Relaxed point defects in HgSe2Na2 (C2/m)

Each is one defect in a periodic cell, named by the atoms that it adds and removes. Nearby atoms may have rearranged, and its site needn't be the most stable one. Unless it was free, the lattice is the bulk crystal's, which may come from another functional.

One Se vacancy (Hg12Na24Se23), relaxed in r2SCAN+rVV10:
59
Lattice="-5.4108 -8.3719 6.2566 5.4108 -8.3719 -6.2566 -6.5794 0 25.0173" pbc="T T T"
Na 2.722 -11.146 -1.817
Na 2.722 -5.598 -1.817
Se 1.761 -8.372 -1.698
Hg 3.555 -8.372 -0.011
Se 1.872 -11.025 1.53
Se 1.872 -5.718 1.53
Na 0.834 -8.372 1.965
Na -2.853 -8.372 4.283
Na 1.121 -11.135 4.375
Na 1.121 -5.608 4.375
Se -3.508 -11.134 4.793
Se 0.15 -8.372 4.818
Se -3.508 -5.61 4.793
Hg -1.538 -11.207 6.259
Hg -1.538 -5.536 6.259
Hg -4.93 -8.372 6.98
Na -4.393 -11.303 7.95
Se 0.306 -11.241 7.877
Se 0.306 -5.503 7.877
Na -4.393 -5.441 7.95
Na -0.334 -8.372 8.088
Na -0.583 -11.202 10.718
Se -1.517 -8.372 10.725
Na -0.583 -5.542 10.718
Se -5.129 -11.198 10.805
Se -5.129 -5.546 10.805
Na -4.433 -8.372 10.881
Hg -3.328 -11.13 12.495
Hg 0.224 -8.372 12.484
Hg -3.328 -5.614 12.495
Se -5.263 -8.372 13.951
Se -1.473 -11.007 14.117
Se -1.473 -5.737 14.117
Na -6.03 -11.13 14.444
Na -6.03 -5.614 14.444
Na -2.481 -8.372 14.77
Na -5.844 -8.372 16.818
Na -2.174 -11.064 17.057
Na -2.174 -5.68 17.057
Se -6.829 -11.108 17.251
Se -6.829 -5.636 17.251
Se -3.097 -8.372 17.56
Hg -4.853 -10.965 18.747
Hg -8.603 -8.372 18.716
Hg -4.853 -5.778 18.747
Se -3.041 -11.253 20.41
Se -6.779 -8.372 20.372
Se -3.041 -5.491 20.41
Na -3.74 -8.372 20.52
Na -7.55 -11.222 20.571
Na -7.55 -5.522 20.571
Na -7.766 -8.372 23.163
Se -8.481 -11.222 23.376
Se -8.481 -5.522 23.376
Hg -6.625 -11.082 24.981
Hg -6.625 -5.661 24.981
Se -8.635 -8.372 26.512
Na -9.404 -11.17 26.851
Na -9.404 -5.573 26.851
